Relaxed crystal structures

NiSi (Pnma), relaxed in PBEsol:
{"group": "Pnma", "cell": {"a": 5.099, "b": 3.359, "c": 5.512}, "sites": [["Ni", "4c", 0.0094, 0.25, 0.187], ["Si", "4c", 0.1788, 0.25, 0.5869]]}

Ni3Si (P63/mmc), relaxed in r2SCAN:
{"group": "P6_3/mmc", "cell": {"a": 4.934, "c": 3.954}, "sites": [["Si", "2c", "1/3", "2/3", 0.25], ["Ni", "6h", 0.8319, 0.6638, 0.25]]}

Ni13Si3 (Im-3m), relaxed in r2SCAN:
{"group": "Im-3m", "cell": {"a": 6.94}, "sites": [["Ni", "2a", 0, 0, 0], ["Si", "6b", 0, 0.5, 0.5], ["Ni", "24h", 0, 0.251, 0.251]]}

Ni8Si (I4/mmm), relaxed in r2SCAN:
{"group": "I4/mmm", "cell": {"a": 7.351, "c": 3.488}, "sites": [["Si", "2a", 0, 0, 0], ["Ni", "8h", 0.3357, 0.3357, 0], ["Ni", "8i", 0.3322, 0, 0]]}

Ni7Si (Fm-3m), relaxed in PBEsol:
{"group": "Fm-3m", "cell": {"a": 6.924}, "sites": [["Si", "4a", 0, 0, 0], ["Ni", "4b", 0.5, 0.5, 0.5], ["Ni", "24d", 0, 0.25, 0.25]]}

Ni7Si (P4/mmm), relaxed in r2SCAN:
{"group": "P4/mmm", "cell": {"a": 3.477, "c": 13.873}, "sites": [["Si", "2g", 0, 0, 0.1258], ["Ni", "2h", 0.5, 0.5, 0.1237], ["Ni", "2g", 0, 0, 0.3768], ["Ni", "2h", 0.5, 0.5, 0.3733], ["Ni", "2f", 0, 0.5, 0], ["Ni", "2e", 0, 0.5, 0.5], ["Ni", "4i", 0, 0.5, 0.2483]]}

Ni7Si (P4332), relaxed in r2SCAN:
{"group": "P4_332", "cell": {"a": 6.944}, "sites": [["Si", "4a", 0.125, 0.125, 0.125], ["Ni", "4b", 0.625, 0.625, 0.625], ["Ni", "12d", 0.125, 0.3726, 0.8774], ["Ni", "12d", 0.125, 0.6236, 0.6264]]}
